Relaxed structures from a DFT study of these cases:
- a (001) superlattice of anatase TiO2 and GeO2; 3 and 1 cation planes in turn, stress-free
- rutile GeO2; stress-free

They can include metastable forms, forms that only their symmetry keeps from distorting, and reference structures, such as a clean host or a free molecule. Many lattices were held, and may come from another functional. Learned potentials proposed many of the starting structures, and made any amorphous part.

A crystal, started in the anatase structure (GeTi3O8), relaxed in PBEsol with the lattice free:
{"group": "P-4m2", "cell": {"a": 3.731, "c": 9.656}, "sites": [["Ge", "1c", 0.5, 0.5, 0.5], ["O", "2e", 0, 0, 0.2061], ["O", "2f", 0.5, 0.5, 0.3041], ["O", "2g", 0, 0.5, 0.0452], ["O", "2g", 0, 0.5, 0.4585], ["Ti", "1a", 0, 0, 0], ["Ti", "2g", 0, 0.5, 0.2525]]}

A crystal, started in the anatase structure (GeTi3O8), relaxed in r2SCAN+rVV10 with the lattice free:
{"group": "P-4m2", "cell": {"a": 3.734, "c": 9.594}, "sites": [["Ge", "1c", 0.5, 0.5, 0.5], ["O", "2e", 0, 0, 0.2076], ["O", "2f", 0.5, 0.5, 0.3039], ["O", "2g", 0, 0.5, 0.0449], ["O", "2g", 0, 0.5, 0.4608], ["Ti", "1a", 0, 0, 0], ["Ti", "2g", 0, 0.5, 0.2535]]}

A crystal, started in the anatase structure (GeTi3O8), relaxed in LDA with the lattice free:
{"group": "P-4m2", "cell": {"a": 3.7, "c": 9.582}, "sites": [["Ge", "1c", 0.5, 0.5, 0.5], ["O", "2e", 0, 0, 0.2063], ["O", "2f", 0.5, 0.5, 0.304], ["O", "2g", 0, 0.5, 0.0451], ["O", "2g", 0, 0.5, 0.459], ["Ti", "1a", 0, 0, 0], ["Ti", "2g", 0, 0.5, 0.2524]]}
